Relaxed crystal structures

Sc2HfTiSn2 (P-4m2), relaxed in r2SCAN:
{"group": "P-4m2", "cell": {"a": 4.171, "c": 7.754}, "sites": [["Hf", "1a", 0, 0, 0], ["Ti", "1b", 0.5, 0.5, 0], ["Sc", "2g", 0, 0.5, 0.3345], ["Sn", "2g", 0, 0.5, 0.7239]]}

ScHfSn (P4/nmm), relaxed in PBEsol:
{"group": "P4/nmm", "origin": 2, "cell": {"a": 4.187, "c": 7.744}, "sites": [["Sc", "2c", 0.25, 0.25, 0.333], ["Hf", "2a", 0.75, 0.25, 0], ["Sn", "2c", 0.25, 0.25, 0.7173]]}

Sc2HfSe4 (C2/m), relaxed in r2SCAN:
{"group": "C2/m", "cell": {"a": 12.618, "b": 3.815, "c": 6.628, "beta": 101.34}, "sites": [["Hf", "2a", 0, 0, 0], ["Sc", "4i", 0.2501, 0, 0.7474], ["Se", "4i", 0.1235, 0, 0.3714], ["Se", "4i", 0.3782, 0, 0.132]]}
